Relaxed point defects in Ca2BeP2 (Ibam)

Each is one defect in a periodic cell, named by the atoms that it adds and removes. Nearby atoms may have rearranged, and its site needn't be the most stable one. Unless it was free, the lattice is the bulk crystal's, which may come from another functional.

One P vacancy (Be10Ca20P19, charge +3), loosely relaxed in r2SCAN+rVV10:
49
Lattice="2.9889 -5.8241 8.5954 2.9889 5.8241 8.5954 -8.9667 -5.8241 2.8651" pbc="T T T"
Be -0.158 -0.184 1.643
Ca -1.907 -1.707 2.955
Be 0.017 -0.002 4.271
P -7.708 -7.023 5.682
P -4.201 -4.538 5.73
Ca -1.173 -4.187 5.739
P -1.187 -1.252 5.694
P 1.221 1.259 5.748
Ca -4.144 -1.615 5.756
Ca 1.842 -1.608 5.751
Ca -7.088 -4.155 5.893
Be -2.996 -5.825 7.164
Be 0.006 -0.005 7.166
P -4.21 -7.097 8.622
P -1.797 -4.557 8.597
Ca -4.793 -4.187 8.617
Ca 1.076 -4.229 8.591
Ca -1.806 -1.62 8.597
P 1.212 -1.295 8.595
P -4.711 -1.199 8.648
P -1.189 1.283 8.596
Ca 1.822 1.639 8.602
P 1.875 4.627 8.587
Be -2.982 -5.828 10.017
Be 0.018 -0.02 10.001
P 1.843 -4.532 11.379
Ca 1.809 -1.614 11.444
Ca -4.851 -7.3 11.473
P -1.829 -7.125 11.47
P -4.202 -4.562 11.471
Ca -1.202 -4.16 11.458
Ca -4.174 -1.73 11.459
P -1.255 -1.224 11.457
P 1.24 1.252 11.466
Ca -1.633 1.647 11.455
Be -2.973 -5.819 12.917
Be 0.013 -0.014 12.919
P -4.193 -7.074 14.348
P -1.764 -4.559 14.309
Ca -4.793 -4.176 14.323
Ca 1.196 -4.192 14.304
Ca 4.047 -1.701 14.252
Ca -1.807 -1.618 14.306
P 1.199 -1.271 14.331
P 4.837 1.297 14.39
Be -2.978 -5.821 15.786
Ca -1.101 -4.151 17.029
Ca 1.814 -1.623 17.188
Be -3.14 -5.998 18.396

One P vacancy (Be10Ca20P19, charge +1), loosely relaxed in r2SCAN+rVV10:
49
Lattice="2.9889 -5.8241 8.5954 2.9889 5.8241 8.5954 -8.9667 -5.8241 2.8651" pbc="T T T"
Be -0.039 -0.044 1.424
Ca -1.832 -1.634 2.868
Be 0.004 -0.002 4.281
P -7.739 -7.048 5.687
P -4.208 -4.548 5.732
Ca -1.16 -4.195 5.734
Ca -4.153 -1.626 5.741
Ca 1.826 -1.625 5.735
P -1.2 -1.259 5.71
P 1.22 1.265 5.734
Ca -7.14 -4.185 5.777
Be -2.99 -5.822 7.163
Be 0.004 -0.008 7.158
P -4.209 -7.098 8.601
P -1.788 -4.558 8.598
Ca -4.796 -4.184 8.613
Ca 1.118 -4.208 8.597
Ca -1.817 -1.628 8.597
P 1.222 -1.279 8.598
P -4.749 -1.222 8.647
P -1.222 1.26 8.596
Ca 1.821 1.624 8.601
P 1.786 4.572 8.593
Be -2.989 -5.833 10.026
Be 0.006 -0.008 10.018
P 1.817 -4.545 11.399
Ca -4.808 -7.461 11.459
P -1.792 -7.105 11.467
P -4.208 -4.577 11.468
Ca -1.175 -4.186 11.459
Ca -4.154 -1.659 11.465
Ca 1.823 -1.623 11.459
P -1.23 -1.25 11.46
P 1.212 1.268 11.467
Ca -1.77 1.627 11.468
Be -2.981 -5.827 12.903
Be 0.005 -0.007 12.908
P -4.196 -7.088 14.335
P -1.764 -4.561 14.33
Ca -4.8 -4.185 14.323
Ca 1.192 -4.189 14.296
Ca -1.816 -1.624 14.315
Ca 4.141 -1.627 14.323
P 1.214 -1.266 14.328
P 4.817 1.288 14.376
Be -2.985 -5.823 15.777
Ca -1.164 -4.183 17.156
Ca 1.809 -1.639 17.19
Be -3.025 -5.86 18.634

One P vacancy (Be10Ca20P19, charge +2, atomic moments summing to 0.2 μB), relaxed in r2SCAN+rVV10:
49
Lattice="2.9889 -5.8241 8.5954 2.9889 5.8241 8.5954 -8.9667 -5.8241 2.8651" pbc="T T T"
Be -0.127 -0.144 1.597
Ca -1.898 -1.684 2.934
Be 0.01 -0.001 4.282
P -7.729 -7.046 5.696
P -4.204 -4.544 5.734
Ca -1.169 -4.192 5.737
Ca -4.145 -1.617 5.74
Ca 1.85 -1.604 5.747
P -1.188 -1.257 5.705
P 1.22 1.265 5.739
Ca -7.109 -4.172 5.828
Be -2.991 -5.823 7.164
Be 0.009 -0.004 7.163
P -4.199 -7.095 8.61
P -1.784 -4.556 8.594
Ca -4.8 -4.195 8.619
Ca 1.097 -4.23 8.6
Ca -1.803 -1.629 8.595
P 1.222 -1.287 8.596
P -4.733 -1.218 8.636
P -1.198 1.274 8.594
Ca 1.841 1.624 8.598
P 1.847 4.609 8.591
Be -2.979 -5.822 10.022
Be 0.012 -0.006 10.01
P 1.827 -4.536 11.401
Ca 1.818 -1.608 11.446
Ca -4.818 -7.377 11.466
P -1.799 -7.1 11.467
P -4.195 -4.56 11.47
Ca -1.183 -4.173 11.456
Ca -4.174 -1.686 11.462
P -1.244 -1.232 11.458
P 1.228 1.262 11.464
Ca -1.713 1.653 11.462
Be -2.974 -5.817 12.908
Be 0.006 -0.002 12.909
P -4.191 -7.083 14.345
P -1.767 -4.556 14.323
Ca -4.803 -4.189 14.313
Ca 1.181 -4.194 14.312
Ca 4.073 -1.679 14.267
Ca -1.808 -1.624 14.319
P 1.205 -1.267 14.325
P 4.818 1.29 14.377
Be -2.981 -5.819 15.778
Ca -1.129 -4.162 17.092
Ca 1.82 -1.622 17.19
Be -3.11 -5.959 18.454

One Ca vacancy (Be10Ca19P20, charge -2), loosely relaxed in r2SCAN+rVV10:
49
Lattice="2.9889 -5.8241 8.5954 2.9889 5.8241 8.5954 -8.9667 -5.8241 2.8651" pbc="T T T"
Be 0.02 -0.018 1.419
Ca -1.808 -1.637 2.852
Be 0.022 0 4.302
P -4.179 -4.508 5.678
Ca -7.157 -4.158 5.684
Ca -1.109 -4.135 5.695
Ca -4.187 -1.528 5.71
P -1.238 -1.225 5.689
P 1.25 1.276 5.714
P -7.725 -7.108 5.76
Ca 1.927 -1.58 5.863
Be -2.934 -5.766 7.091
Be -0.033 0.015 7.145
P -4.158 -7.046 8.481
P -1.695 -4.496 8.504
Ca -1.197 -7.368 8.582
Ca -4.709 -4.199 8.574
Ca 1.226 -4.125 8.599
Ca -1.807 -1.623 8.565
P -4.724 -1.271 8.626
P 1.112 -1.234 8.576
P -1.218 1.321 8.586
Ca 1.816 1.586 8.58
P 1.771 4.537 8.599
Be -0.026 0.006 10.007
Be -3.351 -6.201 10.256
Ca 1.924 -1.609 11.303
P -1.799 -7.172 11.444
P -4.266 -4.63 11.449
P 1.762 -4.56 11.446
P 1.257 1.268 11.432
Ca -1.859 1.598 11.442
P -4.75 -10.445 11.488
Ca -1.292 -4.288 11.47
Ca -4.136 -1.659 11.479
P -1.203 -1.289 11.46
Be -3.406 -6.271 12.59
Be 0.047 0.002 12.851
Ca -4.685 -4.221 14.311
Ca 1.164 -4.146 14.3
Ca -1.777 -1.609 14.319
Ca 4.204 -1.624 14.321
P 1.288 -1.22 14.265
P -4.149 -7.084 14.415
P -1.696 -4.47 14.437
P 4.81 1.296 14.352
Be -2.924 -5.782 15.813
Ca -1.151 -4.111 17.281
Be -2.947 -5.827 18.664

One Be vacancy (Be9Ca20P20, charge -2), loosely relaxed in r2SCAN+rVV10:
49
Lattice="2.9889 -5.8241 8.5954 2.9889 5.8241 8.5954 -8.9667 -5.8241 2.8651" pbc="T T T"
Ca -1.638 -1.505 2.712
Ca -4.808 -4.14 2.85
Be 0.016 -0.018 4.35
Ca -7.312 -4.335 5.588
P -4.229 -4.543 5.729
Ca -4.147 -1.641 5.696
P 1.236 1.225 5.741
Ca -1.142 -4.188 5.753
Ca 1.851 -1.682 5.788
P -1.226 -1.269 5.757
P -7.682 -7.193 5.895
Be -2.986 -5.795 7.165
Be 0.006 -0.026 7.172
P 1.71 4.451 8.433
P -4.176 -7.067 8.592
P -1.747 -4.541 8.604
Ca -4.83 -4.188 8.577
Ca -1.826 -1.642 8.635
P -4.747 -1.27 8.574
P 1.209 -1.299 8.635
P -1.207 1.257 8.597
Ca 1.818 1.617 8.584
Ca 1.341 -4.338 8.744
Be -2.961 -5.794 10.028
Be -0.002 0.01 10.052
P -4.688 -10.286 11.302
Ca -4.786 -7.434 11.433
P -1.723 -7.047 11.449
P -4.194 -4.521 11.457
Ca -1.163 -4.141 11.479
Ca 1.8 -1.609 11.494
P -1.262 -1.222 11.479
P 1.209 1.302 11.468
P 1.707 -4.462 11.624
Ca -4.337 -1.505 11.618
Be -2.982 -5.813 12.872
Be -0.025 0.031 12.9
P -4.194 -7.122 14.292
P -1.776 -4.567 14.327
Ca -4.801 -4.205 14.341
Ca 4.13 -1.682 14.273
P 1.192 -1.243 14.334
P 4.747 1.226 14.321
Ca 1.169 -4.175 14.36
Ca -1.841 -1.616 14.357
Be -2.991 -5.849 15.756
Ca -1.163 -4.174 17.158
Ca 1.846 -1.613 17.167
Be -2.999 -5.843 18.573

One interstitial P atom (Be10Ca20P21, charge +1), loosely relaxed in r2SCAN+rVV10:
51
Lattice="2.9889 -5.8241 8.5954 2.9889 5.8241 8.5954 -8.9667 -5.8241 2.8651" pbc="T T T"
Be -0.017 -0.208 1.405
Ca -1.861 -1.737 2.841
Be 0.005 -0.033 4.313
P -7.75 -7.106 5.723
P -4.14 -4.543 5.705
Ca -1.199 -4.188 5.663
Ca -4.17 -1.611 5.726
Ca 1.808 -1.625 5.741
P -1.257 -1.242 5.677
P 1.188 1.284 5.715
Ca -6.935 -4.237 5.889
Be -3 -5.817 7.142
Be -0.043 0.025 7.13
Ca 0.923 -4.241 8.386
P 1.123 -1.233 8.508
P -4.237 -7.085 8.574
P -1.864 -4.543 8.583
Ca -4.799 -4.179 8.616
Ca -1.843 -1.604 8.563
P -4.749 -1.241 8.609
P -1.262 1.292 8.583
Ca 1.79 1.613 8.572
P 1.743 4.543 8.556
Be -3.026 -5.854 10.015
P 2.96 -3.696 10.001
Be -0.028 -0.006 9.979
P -4.706 -10.547 11.44
P -1.797 -7.095 11.443
Ca -1.246 -4.187 11.427
Ca -4.137 -1.73 11.439
Ca 1.834 -1.586 11.417
P -1.211 -1.278 11.437
P 1.216 1.233 11.426
Ca -4.843 -7.412 11.468
P 1.691 -4.73 11.452
P -4.233 -4.589 11.46
Ca -1.766 1.638 11.457
Be -2.986 -5.832 12.902
Be 0.007 -0.035 12.867
P -1.753 -4.534 14.299
Ca -4.811 -4.217 14.315
Ca 1.168 -4.154 14.34
Ca -1.81 -1.632 14.299
Ca 4.138 -1.618 14.269
P 1.22 -1.265 14.305
P 4.769 1.287 14.302
P -4.141 -7.06 14.369
Be -2.976 -5.8 15.749
Ca -1.193 -4.158 17.138
Ca 1.781 -1.633 17.177
Be -3.018 -5.857 18.573

One interstitial P atom (Be10Ca20P21, charge +3), loosely relaxed in r2SCAN+rVV10:
51
Lattice="2.9889 -5.8241 8.5954 2.9889 5.8241 8.5954 -8.9667 -5.8241 2.8651" pbc="T T T"
Be -0.018 -0.027 1.423
Ca -1.852 -1.518 2.894
Ca -5.059 -4.254 3.085
Be -0.007 0.022 4.323
P -7.784 -7.064 5.747
P -4.194 -4.546 5.726
Ca -4.175 -1.593 5.743
Ca 1.853 -1.638 5.711
P 1.196 1.278 5.735
Ca -7.218 -4.156 5.768
Ca -1.176 -4.14 5.785
P -1.233 -1.203 5.763
Be -2.993 -5.802 7.137
Be 0.066 -0.074 7.118
Ca 2.064 1.568 8.377
P 1.82 4.566 8.525
Ca -1.148 -7.342 8.566
P -4.183 -7.063 8.577
P -1.766 -4.563 8.597
Ca -4.751 -4.156 8.558
Ca 1.169 -4.2 8.594
Ca -1.829 -1.717 8.598
P 1.23 -1.266 8.585
P -4.732 -1.215 8.59
P -1.22 1.185 8.635
Be -2.982 -5.849 10.034
Be -0.004 -0.169 10.027
P -0.004 2.259 10.027
Ca -4.185 -1.613 11.435
P 1.212 1.183 11.42
P -4.848 -10.349 11.462
Ca -4.793 -7.433 11.484
P -1.828 -7.078 11.529
P 1.754 -4.563 11.455
P -4.127 -4.521 11.457
Ca -1.181 -4.198 11.46
Ca 1.82 -1.716 11.452
P -1.242 -1.264 11.466
Be -3 -5.77 12.932
Be -0.076 -0.074 12.935
P -4.244 -7.039 14.33
Ca -4.753 -4.132 14.309
Ca 1.164 -4.141 14.268
Ca -1.861 -1.64 14.344
Ca 4.166 -1.595 14.31
P 1.224 -1.203 14.291
P 4.753 1.291 14.294
P -1.774 -4.533 14.355
Be -2.993 -5.823 15.756
Ca -1.236 -4.131 17.2
Be -2.987 -5.77 18.581

One interstitial P atom (Be10Ca20P21, charge -1), loosely relaxed in r2SCAN+rVV10:
51
Lattice="2.9889 -5.8241 8.5954 2.9889 5.8241 8.5954 -8.9667 -5.8241 2.8651" pbc="T T T"
Be 0.139 0.042 1.576
Ca -4.652 -4.132 2.896
Ca -1.761 -1.604 2.872
P -7.331 -4.598 3.333
Be 0.081 -0.058 4.379
Ca -1.262 -4.177 5.724
Ca -4.148 -1.617 5.742
P -7.713 -7.132 5.835
P -4.161 -4.549 5.758
P -1.21 -1.27 5.768
P 1.283 1.195 5.807
Ca 1.907 -1.818 5.873
Ca -7.039 -4.152 5.952
Be -2.972 -5.815 7.178
Be 0.049 -0.028 7.196
Ca -1.14 -7.435 8.605
P -4.119 -7.078 8.564
P -1.799 -4.53 8.628
Ca -4.759 -4.21 8.629
Ca -1.799 -1.609 8.619
P -4.754 -1.266 8.571
P -1.125 1.306 8.595
Ca 1.839 1.632 8.622
P 1.845 4.597 8.589
Ca 1.031 -4.259 8.716
P 1.197 -1.259 8.677
Be -2.969 -5.833 10.049
Be 0.016 0.012 10.047
P -5.667 -9.807 10.315
Ca 1.841 -1.615 11.45
Ca -4.758 -7.509 11.492
P -1.703 -7.051 11.47
P -4.191 -4.565 11.461
P 1.826 -4.547 11.525
Ca -1.164 -4.171 11.499
Ca -4.177 -1.586 11.456
P -1.191 -1.274 11.478
P 1.216 1.278 11.465
Be -2.978 -5.821 12.886
Be 0.008 -0.048 12.908
P 4.422 1.105 14.104
P -4.173 -7.103 14.309
P -1.78 -4.549 14.312
Ca -4.838 -4.19 14.272
Ca 1.212 -4.226 14.314
Ca 4.063 -1.718 14.263
P 1.184 -1.313 14.339
Ca -1.827 -1.608 14.361
Be -3.05 -5.828 15.757
Ca -0.933 -4.256 17.014
Be -3.201 -5.86 18.338

One interstitial P atom (Be10Ca20P21, charge +2, atomic moments summing to 0.5 μB), loosely relaxed in r2SCAN+rVV10:
51
Lattice="2.9889 -5.8241 8.5954 2.9889 5.8241 8.5954 -8.9667 -5.8241 2.8651" pbc="T T T"
Be -0.016 -0.201 1.412
Ca -1.85 -1.74 2.843
Ca -4.745 -4.165 2.855
Be 0.033 -0.068 4.316
P -7.745 -7.109 5.722
P -4.142 -4.54 5.71
Ca -1.215 -4.179 5.662
Ca -4.153 -1.604 5.721
Ca 1.821 -1.641 5.742
P -1.243 -1.237 5.668
P 1.181 1.269 5.709
Ca -6.92 -4.26 5.914
Be -3.001 -5.833 7.142
Be -0.048 0.023 7.123
Ca 0.915 -4.258 8.37
P 1.12 -1.251 8.51
P -4.231 -7.085 8.581
P -1.862 -4.542 8.576
Ca -4.792 -4.179 8.624
Ca -1.849 -1.605 8.562
P -4.758 -1.235 8.617
P -1.257 1.28 8.581
Ca 1.793 1.606 8.573
P 1.738 4.541 8.562
Be -3.012 -5.842 10.01
P 2.973 -3.647 10.01
Be -0.035 -0.016 9.98
P -1.781 -7.078 11.44
P 1.721 -4.695 11.421
Ca -1.258 -4.167 11.43
Ca -4.158 -1.74 11.444
Ca 1.82 -1.555 11.427
P -1.236 -1.253 11.442
P 1.211 1.238 11.422
P -4.74 -10.515 11.463
Ca -4.839 -7.38 11.452
P -4.226 -4.584 11.458
Be -2.979 -5.841 12.899
Be -0.005 -0.018 12.872
P -1.759 -4.543 14.3
Ca -4.808 -4.219 14.303
Ca -1.808 -1.642 14.302
Ca 4.131 -1.642 14.273
P 1.215 -1.264 14.298
P 4.768 1.267 14.305
P -4.135 -7.076 14.367
Ca 1.159 -4.161 14.352
Be -2.968 -5.8 15.757
Ca -1.187 -4.157 17.125
Ca 1.779 -1.645 17.177
Be -3.048 -5.891 18.566

One interstitial Ca atom (Be10Ca21P20, charge +2), relaxed in r2SCAN+rVV10:
51
Lattice="2.9889 -5.8241 8.5954 2.9889 5.8241 8.5954 -8.9667 -5.8241 2.8651" pbc="T T T"
Be 0.003 0.011 1.429
Ca -1.561 -1.906 3.071
Be 0.042 0.017 4.309
P -7.738 -7.08 5.718
P -4.177 -4.539 5.732
Ca -1.128 -4.259 5.75
Ca -7.097 -4.189 5.723
Ca 1.849 -1.594 5.694
P 1.198 1.284 5.719
Ca -4.121 -1.638 5.752
P -1.164 -1.298 5.751
Be -3.019 -5.809 7.137
Be 0.019 -0.002 7.151
Ca 1.431 -3.917 8.382
P -4.207 -7.081 8.596
P -1.79 -4.528 8.587
Ca -4.849 -4.191 8.592
Ca -1.819 -1.627 8.602
P -4.77 -1.282 8.596
P 1.261 -1.189 8.586
P -1.243 1.187 8.58
Ca 1.825 1.628 8.593
P 1.791 4.53 8.574
Be -2.982 -5.811 10.022
Ca 0.005 -5.824 10.02
Be 0.007 -0.002 10.023
Ca -4.165 -1.598 11.447
Ca 1.831 -1.626 11.444
P -4.756 -10.373 11.451
Ca -4.789 -7.422 11.463
P -1.777 -7.117 11.469
P -4.199 -4.549 11.46
P 1.798 -4.528 11.458
P -1.247 -1.189 11.459
P 1.253 1.188 11.468
Ca -1.811 1.628 11.452
Ca -1.415 -3.918 11.664
Be -2.99 -5.845 12.924
Be -0.009 -0.002 12.898
P -4.186 -7.105 14.315
Ca 1.141 -4.26 14.296
Ca -4.773 -4.221 14.313
Ca 4.131 -1.638 14.295
P 1.178 -1.298 14.295
P 4.779 1.255 14.292
P -1.78 -4.57 14.35
Ca -1.839 -1.595 14.353
Be -2.984 -5.859 15.754
Ca 1.569 -1.906 16.976
Ca -1.195 -4.22 17.193
Be -2.976 -5.846 18.582

One interstitial Ca atom (Be10Ca21P20, charge +1, atomic moments summing to 0.3 μB), loosely relaxed in r2SCAN+rVV10:
51
Lattice="2.9889 -5.8241 8.5954 2.9889 5.8241 8.5954 -8.9667 -5.8241 2.8651" pbc="T T T"
Be 0.011 0.008 1.43
Ca -4.784 -4.182 2.85
Ca -1.566 -1.898 3.032
Be 0.046 0.019 4.306
P -7.721 -7.078 5.723
P -4.184 -4.542 5.726
Ca -7.104 -4.185 5.732
Ca -4.125 -1.634 5.737
Ca 1.841 -1.598 5.697
P -1.179 -1.293 5.74
P 1.208 1.28 5.726
Ca -1.135 -4.259 5.767
Be -3.023 -5.806 7.141
Be 0.016 -0.004 7.147
Ca 1.426 -3.93 8.413
P -4.225 -7.078 8.592
P -1.805 -4.523 8.592
Ca -4.841 -4.185 8.585
Ca -1.806 -1.64 8.599
P -4.758 -1.272 8.59
P 1.267 -1.184 8.585
P -1.254 1.177 8.575
Ca 1.81 1.64 8.6
P 1.805 4.526 8.575
Be -2.99 -5.815 10.02
Ca 0.004 -5.822 10.024
Be 0.008 -0.002 10.023
Ca -4.177 -1.608 11.449
Ca 1.818 -1.639 11.446
P -4.737 -10.38 11.452
Ca -4.779 -7.43 11.462
P -1.794 -7.123 11.471
P -4.217 -4.556 11.458
P 1.816 -4.521 11.453
P -1.254 -1.182 11.46
P 1.267 1.176 11.473
Ca -1.415 -3.929 11.632
Be -2.998 -5.845 12.923
Be -0.006 -0.004 12.901
P -4.198 -7.095 14.321
P -1.767 -4.573 14.344
Ca 1.146 -4.26 14.279
Ca -4.762 -4.211 14.31
Ca -1.83 -1.599 14.349
Ca 4.137 -1.635 14.309
P 1.191 -1.294 14.304
P 4.768 1.252 14.298
Be -2.984 -5.852 15.753
Ca 1.577 -1.896 17.015
Ca -1.204 -4.212 17.193
Be -2.967 -5.845 18.583

One interstitial Be atom (Be11Ca20P20, charge +2), relaxed in r2SCAN+rVV10:
51
Lattice="2.9889 -5.8241 8.5954 2.9889 5.8241 8.5954 -8.9667 -5.8241 2.8651" pbc="T T T"
Be -0.061 0.021 1.44
Ca -4.773 -4.158 2.866
Ca -1.687 -1.861 2.993
Be -0.047 -0.024 4.254
P -7.773 -7.082 5.707
Ca -7.079 -4.226 5.712
Ca -1.121 -4.239 5.737
Ca 1.825 -1.596 5.688
P -1.193 -1.3 5.744
P 1.131 1.294 5.654
P -4.116 -4.533 5.802
Ca -4.116 -1.626 5.76
Be -0.012 -0.006 7.145
Be -2.938 -5.851 7.194
Ca 1.302 -3.961 8.456
P -4.177 -7.082 8.612
Ca -4.871 -4.228 8.61
Ca -1.818 -1.665 8.621
P 1.255 -1.177 8.57
P -1.257 1.183 8.591
Ca 1.793 1.666 8.587
P -1.52 -4.652 8.7
P -4.833 -1.299 8.668
P 1.542 4.654 8.694
Be -2.924 -5.802 10.017
Be 0.007 -5.818 10.024
Be 0.005 -0.001 10.024
Ca -4.806 -7.394 11.433
P -1.536 -6.996 11.356
P 1.527 -4.653 11.353
P -4.173 -4.528 11.433
Ca 1.824 -1.665 11.429
P -4.786 -10.353 11.485
Ca -4.154 -1.572 11.483
P -1.246 -1.178 11.478
P 1.264 1.182 11.462
Ca -1.293 -3.964 11.595
Be -2.929 -5.802 12.858
Be 0.017 -0.007 12.908
P -4.126 -7.123 14.247
Ca -4.774 -4.22 14.296
Ca 1.125 -4.243 14.316
Ca 4.125 -1.628 14.292
P 1.201 -1.299 14.307
P 4.776 1.254 14.297
P -1.782 -4.57 14.35
Ca -1.82 -1.602 14.363
Be -2.986 -5.853 15.756
Ca 1.691 -1.86 17.061
Ca -1.198 -4.218 17.213
Be -3.04 -5.802 18.652

P in place of one Ca atom (Be10Ca19P21, charge +1), loosely relaxed in r2SCAN+rVV10:
50
Lattice="2.9889 -5.8241 8.5954 2.9889 5.8241 8.5954 -8.9667 -5.8241 2.8651" pbc="T T T"
Be 0.029 -0.068 1.416
Ca -4.842 -4.164 2.879
Ca -1.759 -1.66 2.87
Be 0.049 -0.017 4.327
Ca -7.161 -4.228 5.64
P -4.204 -4.539 5.686
Ca -1.128 -4.187 5.736
Ca -4.121 -1.632 5.696
P 1.252 1.279 5.724
P -7.725 -7.143 5.751
Ca 1.956 -1.613 5.789
P -1.133 -1.27 5.795
Be -2.954 -5.806 7.103
Be -0.008 0.107 7.08
P -4.128 -7.066 8.48
Ca -4.772 -4.243 8.522
P -4.82 -1.293 8.491
Ca -1.156 -7.407 8.58
P -1.771 -4.516 8.602
Ca 1.273 -4.186 8.599
Ca -1.88 -1.597 8.597
P -1.188 1.247 8.593
Ca 1.734 1.706 8.607
P 1.774 4.548 8.565
P 1.44 -1.221 8.701
Be -3.126 -6.095 10.139
Be 0.008 0.029 10.083
P -1.668 -7.103 11.448
Ca -1.107 -4.281 11.388
P -1.209 -1.313 11.42
P -4.753 -10.519 11.451
P -4.421 -4.817 11.458
P 1.807 -4.603 11.473
Ca -4.165 -1.692 11.479
Ca 1.76 -1.689 11.523
P 1.214 1.268 11.467
P -5.296 -6.901 11.842
Be -2.957 -5.933 12.798
Be -0.002 0.023 12.881
P -4.419 -7.137 13.976
P -1.809 -4.582 14.266
Ca -4.817 -4.238 14.34
Ca 1.135 -4.167 14.311
Ca -1.798 -1.634 14.308
Ca 4.157 -1.609 14.278
P 1.253 -1.243 14.299
P 4.806 1.279 14.32
Be -2.823 -5.614 15.89
Ca -1.113 -4.055 17.359
Be -2.958 -5.863 18.609

P in place of one Ca atom (Be10Ca19P21, charge +3), loosely relaxed in r2SCAN+rVV10:
50
Lattice="2.9889 -5.8241 8.5954 2.9889 5.8241 8.5954 -8.9667 -5.8241 2.8651" pbc="T T T"
Be 0.021 -0.064 1.418
Ca -4.856 -4.123 2.892
Ca -1.758 -1.65 2.869
Be 0.047 -0.003 4.328
P -7.72 -7.134 5.72
P -4.188 -4.525 5.677
Ca -7.154 -4.234 5.654
Ca -1.14 -4.181 5.748
Ca -4.076 -1.611 5.7
P 1.257 1.272 5.723
Ca 1.965 -1.614 5.757
P -1.107 -1.275 5.792
Be -2.954 -5.788 7.101
Be 0.01 0.086 7.054
P -4.114 -7.059 8.454
Ca -4.784 -4.249 8.514
P -4.816 -1.296 8.498
P -1.798 -4.532 8.635
Ca 1.25 -4.204 8.618
Ca -1.877 -1.607 8.594
P -1.171 1.228 8.591
Ca 1.7 1.717 8.6
P 1.796 4.55 8.561
P 1.445 -1.238 8.727
Be -3.042 -6.096 10.073
Be -0.05 0.081 10.134
P -4.752 -10.495 11.442
P -4.462 -4.923 11.432
Ca -1.075 -4.286 11.399
P -1.221 -1.3 11.419
P -1.661 -7.091 11.453
P 1.828 -4.603 11.475
Ca -4.189 -1.699 11.454
Ca 1.703 -1.718 11.547
P 1.217 1.25 11.471
P -5.401 -6.843 11.962
Be -2.962 -5.917 12.802
Be -0.002 0.012 12.876
P -4.447 -7.143 13.928
P -1.831 -4.583 14.258
Ca 1.126 -4.18 14.318
Ca -1.79 -1.639 14.298
Ca 4.184 -1.632 14.301
P 1.26 -1.237 14.303
P 4.809 1.264 14.31
Ca -4.795 -4.22 14.35
Be -2.79 -5.617 15.909
Ca 1.856 -1.595 17.157
Ca -1.089 -4.052 17.34
Be -2.959 -5.838 18.597

P in place of one Ca atom (Be10Ca19P21, charge -1), loosely relaxed in r2SCAN+rVV10:
50
Lattice="2.9889 -5.8241 8.5954 2.9889 5.8241 8.5954 -8.9667 -5.8241 2.8651" pbc="T T T"
Be -0.013 0.048 1.495
Ca -1.845 -1.635 2.864
Be 0.053 0.008 4.289
P -7.69 -7.054 5.688
P -4.136 -4.469 5.652
Ca -1.052 -4.102 5.677
Ca -4.22 -1.486 5.697
P -1.188 -1.211 5.677
P 1.302 1.281 5.711
Ca -7.087 -4.122 5.771
Be -2.882 -5.711 7.032
Be 0.033 0.047 6.99
P -4.093 -7.003 8.345
P -1.681 -4.416 8.453
Ca -1.235 -7.31 8.623
Ca -4.618 -4.193 8.601
Ca 1.089 -4.227 8.641
Ca -1.78 -1.584 8.567
P 1.332 -1.32 8.595
P -1.067 1.212 8.587
Ca 1.791 1.652 8.59
P 1.81 4.584 8.631
Ca -6.918 -7.403 8.671
P -4.657 -1.186 8.728
Be 0.063 0.008 10.155
Be -3.784 -6.583 10.374
P -5.484 -7.927 11.429
P -1.933 -7.275 11.447
Ca 2.023 -1.63 11.396
P -1.194 -1.3 11.446
P 1.311 1.265 11.448
P -4.883 -10.147 11.515
P -4.358 -4.714 11.466
P 1.745 -4.561 11.468
Ca -1.458 -4.423 11.468
Ca -4.199 -1.795 11.484
Ca -1.829 1.566 11.47
Be -3.895 -6.691 12.532
Be 0.102 0.009 12.859
Ca -4.601 -4.246 14.31
Ca 1.178 -4.1 14.268
Ca -1.739 -1.586 14.27
P 1.349 -1.195 14.274
Ca 4.222 -1.601 14.398
P 4.85 1.342 14.385
P -1.645 -4.442 14.464
P -4.089 -7.074 14.594
Be -2.858 -5.736 15.89
Ca -1.072 -4.041 17.243
Be -2.95 -5.726 18.646

P in place of one Ca atom (Be10Ca19P21, charge -3), relaxed in r2SCAN+rVV10:
50
Lattice="2.9889 -5.8241 8.5954 2.9889 5.8241 8.5954 -8.9667 -5.8241 2.8651" pbc="T T T"
Be 0.029 -0.021 1.489
Ca -4.756 -4.196 2.882
Ca -1.843 -1.612 2.872
Be 0.054 0.005 4.311
P -4.146 -4.462 5.681
Ca -7.124 -4.106 5.721
Ca -1.044 -4.082 5.668
Ca -4.21 -1.462 5.681
P -1.248 -1.172 5.677
P 1.268 1.299 5.715
P -7.711 -7.114 5.758
Ca 2.043 -1.523 5.979
Be -2.869 -5.683 7.047
Be -0.088 0.105 7.121
P -4.103 -6.988 8.356
P -1.623 -4.39 8.436
Ca -1.223 -7.247 8.632
Ca -4.623 -4.224 8.637
Ca 1.273 -4.041 8.621
Ca -1.826 -1.568 8.559
P 0.961 -1.118 8.563
P -1.242 1.418 8.59
Ca 1.775 1.639 8.584
P 1.819 4.576 8.624
P -4.698 -1.252 8.679
Be -0.072 0.06 10.017
Be -3.812 -6.786 10.419
Ca 2.023 -1.566 11.183
P 1.821 -4.531 11.431
Ca -1.446 -4.409 11.44
P 1.288 1.286 11.431
P -4.614 -10.474 11.51
P -5.238 -8.313 11.475
P -1.794 -7.214 11.455
P -4.381 -4.788 11.471
Ca -4.137 -1.791 11.497
P -1.204 -1.285 11.463
Be -3.819 -6.833 12.516
Be 0.108 0.002 12.839
Ca -4.599 -4.26 14.29
Ca 1.161 -4.075 14.265
Ca -1.763 -1.564 14.301
P 1.341 -1.172 14.25
Ca 4.194 -1.605 14.374
P 4.871 1.338 14.41
P -1.648 -4.413 14.478
P -4.089 -7.064 14.586
Be -2.86 -5.73 15.887
Ca -1.144 -3.981 17.298
Be -2.93 -5.818 18.645
